Relaxed structures from a DFT study of Tl on Si's site at the extrinsic stacking fault on (111) in SiC (F-43m)

They can include metastable forms and reference structures, such as a clean host or a free molecule. Learned potentials proposed many of the starting structures, and made any amorphous part.

A guest at one site (C120Si119Tl, charge -1), relaxed in r2SCAN:
240
Lattice="9.2414 -5.3355 0 0 10.671 0 0 0 25.1666" pbc="T T T"
C 3.081 -0.259 1.782
C 1.316 2.798 1.782
C 4.846 2.798 1.782
C 7.661 -2.655 1.876
C 0.01 0.006 1.877
C 6.151 0.006 1.877
C 9.211 0.029 1.876
C 7.742 2.681 1.876
C 3.081 5.324 1.877
C 6.192 5.365 1.876
C 1.531 7.962 1.876
C 4.63 7.962 1.876
Si 6.161 -3.557 2.502
Si 9.202 -3.536 2.492
Si 4.623 -0.933 2.492
Si 7.689 -0.882 2.501
Tl 3.081 1.779 2.51
Si 6.2 1.799 2.492
Si 1.503 4.471 2.492
Si 4.658 4.47 2.492
Si 7.714 4.454 2.501
Si 0 7.114 2.502
Si 3.081 7.1 2.501
Si 1.538 9.738 2.492
C 6.161 -3.557 4.4
C 1.541 -0.888 4.396
C 4.62 -0.888 4.396
C 7.7 -0.888 4.397
C 0.001 1.779 4.396
C 6.16 1.779 4.396
C 1.541 4.445 4.396
C 4.62 4.445 4.396
C 7.703 4.447 4.397
C 0 7.114 4.4
C 3.081 7.113 4.397
C 3.081 1.779 4.681
Si 7.704 -4.445 5.021
Si 3.081 -1.776 5.019
Si 6.159 -1.777 5.021
Si 7.699 0.89 5.021
Si 0.002 3.556 5.019
Si 6.159 3.556 5.019
Si 1.541 6.222 5.021
Si 4.621 6.222 5.021
Si 0.002 8.894 5.021
Si 1.533 0.885 5.07
Si 4.628 0.885 5.07
Si 3.081 3.565 5.07
C 3.081 -1.777 6.916
C 6.165 -1.779 6.918
C 7.704 0.887 6.918
C 0.002 3.556 6.916
C 6.16 3.556 6.916
C 9.238 3.556 6.918
C 1.542 6.228 6.918
C 4.62 6.228 6.918
C 7.699 6.222 6.918
C 1.518 0.876 6.96
C 4.644 0.876 6.96
C 3.081 3.583 6.96
Si 4.622 -2.665 7.538
Si 7.703 -2.67 7.538
Si 7.7 2.665 7.538
Si 0.003 5.335 7.538
Si 6.158 5.335 7.538
Si 1.539 8.006 7.538
Si 3.081 0 7.55
Si 6.172 -0.006 7.559
Si 1.54 2.668 7.55
Si 4.621 2.668 7.55
Si 3.081 5.348 7.559
Si 9.231 5.329 7.559
C 4.621 -2.666 9.432
C 7.703 -2.669 9.432
C 3.081 -0.002 9.441
C 6.17 -0.005 9.446
C 1.539 2.669 9.441
C 4.623 2.669 9.441
C 7.7 2.666 9.432
C 0.002 5.335 9.432
C 3.081 5.345 9.446
C 6.159 5.335 9.432
C 9.233 5.33 9.446
C 1.54 8.005 9.432
Si 6.161 -3.557 10.059
Si 9.24 -3.559 10.064
Si 4.623 -0.89 10.064
Si 7.706 -0.892 10.065
Si 3.081 1.778 10.064
Si 6.163 1.776 10.064
Si 1.542 4.448 10.064
Si 4.62 4.448 10.064
Si 7.696 4.443 10.065
Si 0 7.114 10.059
Si 3.081 7.12 10.065
Si 1.538 9.781 10.064
C 6.161 -3.557 11.955
C 1.54 -0.89 11.958
C 4.622 -0.89 11.958
C 7.705 -0.891 11.959
C 0 1.778 11.958
C 3.081 1.778 11.958
C 6.162 1.778 11.958
C 1.541 4.447 11.958
C 4.621 4.447 11.958
C 7.698 4.444 11.959
C 0 7.114 11.955
C 3.081 7.117 11.959
Si 4.622 -2.667 12.579
Si 7.702 -2.669 12.579
Si 3.081 0 12.578
Si 6.163 -0.001 12.578
Si 1.54 2.668 12.578
Si 4.621 2.668 12.578
Si 7.701 2.667 12.579
Si 0.001 5.336 12.579
Si 3.081 5.337 12.578
Si 6.16 5.336 12.579
Si 9.24 5.335 12.578
Si 1.54 8.004 12.579
C 4.621 -2.668 14.465
C 7.701 -2.668 14.465
C 0 0 14.464
C 3.081 0 14.463
C 6.162 0 14.464
C 1.54 2.668 14.463
C 4.621 2.668 14.463
C 7.702 2.667 14.465
C 0.001 5.336 14.465
C 3.081 5.336 14.464
C 6.161 5.336 14.465
C 1.54 8.003 14.465
Si 7.701 -4.446 15.096
Si 3.081 -1.779 15.095
Si 6.161 -1.779 15.096
Si 1.541 0.889 15.094
Si 4.621 0.889 15.094
Si 7.702 0.889 15.096
Si 0 3.557 15.095
Si 3.081 3.557 15.094
Si 6.161 3.557 15.095
Si 1.54 6.225 15.096
Si 4.621 6.225 15.096
Si 0 8.892 15.096
C 7.701 -4.446 16.985
C 3.081 -1.779 16.985
C 6.161 -1.778 16.985
C 1.541 0.89 16.983
C 4.62 0.89 16.983
C 7.701 0.889 16.985
C 0 3.557 16.985
C 3.081 3.556 16.983
C 6.161 3.557 16.985
C 1.54 6.225 16.985
C 4.621 6.225 16.985
C 0 8.893 16.985
Si 4.621 -2.668 17.612
Si 7.701 -2.668 17.612
Si 0.001 0.001 17.61
Si 3.081 0.001 17.611
Si 6.16 0.001 17.61
Si 1.541 2.668 17.611
Si 4.621 2.668 17.611
Si 7.702 2.668 17.612
Si 0 5.336 17.612
Si 3.081 5.334 17.61
Si 6.161 5.336 17.612
Si 1.54 8.003 17.612
C 4.621 -2.668 19.494
C 7.701 -2.667 19.494
C 0.003 0.002 19.489
C 3.081 0.001 19.493
C 6.159 0.002 19.489
C 1.541 2.668 19.493
C 4.62 2.668 19.493
C 7.702 2.668 19.494
C 0 5.336 19.494
C 3.081 5.333 19.489
C 6.162 5.336 19.494
C 1.541 8.003 19.494
Si 6.161 -3.557 20.127
Si 1.541 -0.888 20.124
Si 4.621 -0.888 20.124
Si 7.697 -0.886 20.121
Si 0.001 1.779 20.124
Si 3.081 1.779 20.126
Si 6.16 1.779 20.124
Si 1.541 4.446 20.124
Si 4.621 4.446 20.124
Si 7.706 4.449 20.121
Si 0 7.114 20.127
Si 3.081 7.109 20.121
C 6.161 -3.557 22.009
C 1.543 -0.889 22.003
C 4.619 -0.889 22.003
C 7.691 -0.883 21.996
C 0.001 1.781 22.003
C 3.081 1.779 22.007
C 6.16 1.781 22.003
C 1.539 4.445 22.003
C 4.622 4.445 22.003
C 7.712 4.453 21.996
C 0 7.114 22.009
C 3.081 7.103 21.996
Si 7.706 -4.443 22.64
Si 6.156 -1.776 22.64
Si 9.228 -1.771 22.623
Si 1.541 0.89 22.643
Si 4.62 0.89 22.643
Si 7.697 0.893 22.64
Si 3.081 3.556 22.643
Si 6.174 3.565 22.623
Si 1.54 6.22 22.64
Si 4.621 6.22 22.64
Si 0.005 8.895 22.64
Si 3.081 8.878 22.623
C 7.708 -4.439 24.522
C 6.152 -1.776 24.522
C 9.214 -1.762 24.485
C 1.543 0.891 24.524
C 4.618 0.891 24.524
C 7.695 0.896 24.522
C 3.081 3.555 24.524
C 6.189 3.573 24.485
C 1.538 6.216 24.522
C 4.623 6.216 24.522
C 0.009 8.895 24.522
C 3.081 8.861 24.485
Si 3.081 -0.041 25.132
Si 1.504 2.689 25.132
Si 4.657 2.689 25.132
Si 7.693 -2.659 25.153
Si 0.007 0.005 25.158
Si 6.154 0.005 25.158
Si 9.23 0.003 25.153
Si 7.71 2.676 25.154
Si 3.081 5.328 25.158
Si 6.172 5.339 25.154
Si 1.543 7.992 25.153
Si 4.618 7.992 25.153

A guest at one site (C120Si119Tl, charge -1), relaxed in r2SCAN:
240
Lattice="9.2414 -5.3355 0 0 10.671 0 0 0 25.1666" pbc="T T T"
C 4.619 -2.667 1.881
C 7.702 -2.669 1.881
C 3.079 0 1.881
C 6.161 0 1.884
C 1.54 2.667 1.881
C 4.622 2.669 1.881
C 7.702 2.669 1.881
C 0 5.334 1.881
C 3.081 5.336 1.884
C 6.162 5.336 1.881
C 1.539 8.005 1.881
C 0 0 2.166
Si 6.163 -3.558 2.503
Si 4.618 -0.888 2.505
Si 7.702 -0.891 2.505
Si 3.079 1.778 2.503
Si 6.163 1.78 2.505
Si 1.54 4.444 2.505
Si 4.623 4.447 2.505
Si 0 7.116 2.503
Si 3.079 7.116 2.505
Si 1.547 -0.893 2.555
Si 0 1.787 2.555
Si 7.694 4.442 2.555
C 6.162 -3.558 4.401
C 1.563 -0.902 4.444
C 4.623 -0.892 4.403
C 7.702 -0.886 4.403
C 0 1.805 4.444
C 3.079 1.778 4.401
C 6.157 1.778 4.403
C 1.539 4.45 4.403
C 4.618 4.444 4.403
C 7.678 4.433 4.444
C 0 7.116 4.401
C 3.084 7.114 4.403
Si 7.701 -4.446 5.035
Si 3.091 -1.784 5.044
Si 6.164 -1.779 5.023
Si 1.54 0.89 5.035
Si 4.619 0.887 5.023
Si 7.7 0.892 5.023
Si 0 3.57 5.044
Si 3.078 3.557 5.023
Si 6.15 3.551 5.044
Si 1.541 6.228 5.023
Si 4.623 6.223 5.023
Si 0 8.893 5.035
C 7.7 -4.445 6.927
C 3.089 -1.783 6.932
C 6.163 -1.779 6.917
C 1.542 0.89 6.927
C 4.619 0.888 6.917
C 7.701 0.891 6.917
C 0 3.567 6.932
C 3.079 3.557 6.917
C 6.152 3.552 6.932
C 1.541 6.227 6.917
C 4.622 6.224 6.917
C 0 8.891 6.927
Si 4.626 -2.67 7.545
Si 7.702 -2.665 7.544
Si 0 0 7.544
Si 3.082 -0.002 7.544
Si 6.161 0 7.538
Si 1.539 2.67 7.544
Si 4.616 2.665 7.545
Si 7.699 2.668 7.544
Si 0 5.342 7.545
Si 3.08 5.336 7.538
Si 6.16 5.334 7.544
Si 1.543 8.003 7.544
C 4.624 -2.669 9.433
C 7.701 -2.667 9.433
C 0 0 9.433
C 3.081 0 9.433
C 6.161 0 9.429
C 1.54 2.669 9.433
C 4.618 2.666 9.433
C 7.7 2.667 9.433
C 0 5.339 9.433
C 3.08 5.336 9.429
C 6.16 5.335 9.433
C 1.541 8.003 9.433
Si 6.162 -3.558 10.062
Si 1.541 -0.889 10.061
Si 4.622 -0.89 10.06
Si 7.701 -0.888 10.06
Si 0 1.779 10.061
Si 3.079 1.778 10.062
Si 6.16 1.778 10.06
Si 1.54 4.448 10.06
Si 4.62 4.446 10.06
Si 7.701 4.446 10.061
Si 0 7.116 10.062
Si 3.082 7.114 10.06
C 6.162 -3.557 11.953
C 1.541 -0.889 11.952
C 4.621 -0.889 11.952
C 7.701 -0.889 11.952
C 0 1.779 11.952
C 3.08 1.778 11.953
C 6.161 1.778 11.952
C 1.54 4.447 11.952
C 4.62 4.446 11.952
C 7.701 4.446 11.952
C 0 7.115 11.953
C 3.081 7.114 11.952
Si 4.621 -2.668 12.576
Si 7.701 -2.667 12.576
Si 0 0 12.576
Si 3.081 0 12.576
Si 6.161 0 12.576
Si 1.54 2.668 12.576
Si 4.62 2.668 12.576
Si 7.701 2.668 12.576
Si 0 5.336 12.576
Si 3.081 5.336 12.576
Si 6.161 5.336 12.576
Si 1.54 8.003 12.576
C 4.621 -2.667 14.459
C 7.701 -2.668 14.459
C 0 0 14.459
C 3.081 0.001 14.459
C 6.161 0 14.459
C 1.541 2.668 14.459
C 4.621 2.668 14.459
C 7.702 2.668 14.459
C 0 5.336 14.459
C 3.081 5.336 14.459
C 6.161 5.336 14.459
C 1.54 8.003 14.459
Si 7.701 -4.446 15.093
Si 3.08 -1.778 15.091
Si 6.161 -1.778 15.093
Si 1.54 0.889 15.093
Si 4.621 0.889 15.093
Si 7.701 0.889 15.093
Si 0 3.556 15.091
Si 3.081 3.557 15.093
Si 6.162 3.558 15.091
Si 1.541 6.225 15.093
Si 4.621 6.225 15.093
Si 0 8.893 15.093
C 7.702 -4.446 16.98
C 3.078 -1.777 16.976
C 6.16 -1.778 16.981
C 1.54 0.889 16.98
C 4.621 0.89 16.981
C 7.701 0.889 16.981
C 0 3.554 16.976
C 3.081 3.558 16.981
C 6.164 3.559 16.976
C 1.54 6.224 16.981
C 4.62 6.225 16.981
C 0 8.893 16.98
Si 4.616 -2.665 17.606
Si 7.702 -2.668 17.609
Si 0 0 17.612
Si 3.08 0 17.609
Si 6.161 0 17.612
Si 1.54 2.667 17.609
Si 4.626 2.671 17.606
Si 7.702 2.669 17.609
Si 0 5.33 17.606
Si 3.081 5.336 17.612
Si 6.162 5.336 17.609
Si 1.54 8.004 17.609
C 4.611 -2.662 19.481
C 7.7 -2.669 19.488
C 0 0 19.492
C 3.08 0.002 19.488
C 6.161 0 19.494
C 1.542 2.666 19.488
C 4.631 2.674 19.481
C 7.704 2.668 19.488
C 0 5.324 19.481
C 3.081 5.336 19.494
C 6.162 5.338 19.488
C 1.538 8.003 19.488
Si 6.148 -3.549 20.108
Si 1.54 -0.888 20.128
Si 4.617 -0.886 20.124
Si 7.701 -0.894 20.124
Si 0 1.778 20.128
Si 3.094 1.786 20.108
Si 6.166 1.781 20.124
Si 1.541 4.441 20.124
Si 4.625 4.449 20.124
Si 7.702 4.447 20.128
Si 0 7.099 20.108
Si 3.076 7.116 20.124
C 6.134 -3.541 21.97
C 1.538 -0.888 22.008
C 4.614 -0.882 22.007
C 7.699 -0.898 22.007
C 0 1.776 22.008
C 3.108 1.795 21.97
C 6.17 1.781 22.007
C 1.543 4.438 22.007
C 7.704 4.448 22.008
C 4.627 4.453 22.007
C 0 7.083 21.97
C 3.072 7.117 22.007
Si 7.665 -4.425 22.617
Si 3.074 -1.774 22.643
Si 6.15 -1.775 22.638
Si 1.576 0.91 22.617
Si 4.629 0.898 22.638
Si 7.704 0.878 22.638
Si 0 3.549 22.643
Si 3.092 3.56 22.638
Si 6.168 3.561 22.643
Si 1.537 6.214 22.638
Si 4.613 6.233 22.638
Si 0 8.851 22.617
C 7.477 -4.316 24.433
C 1.765 1.019 24.433
C 0 8.633 24.433
C 3.071 -1.772 24.528
C 6.13 -1.75 24.527
C 7.692 0.848 24.527
C 4.661 0.902 24.527
C 0 3.546 24.528
C 3.112 3.586 24.527
C 6.171 3.563 24.528
C 1.55 6.184 24.527
C 4.58 6.237 24.527
Si 7.664 -2.644 25.143
Si 3.12 0.021 25.143
Si 7.699 2.624 25.143
Si 1.578 2.692 25.143
Si 6.122 5.356 25.143
Si 1.543 7.959 25.143
Si 4.608 -2.66 25.152
Tl 0 0 25.161
Si 6.161 0 25.154
Si 4.634 2.675 25.152
Si 0 5.321 25.152
Si 3.081 5.336 25.154
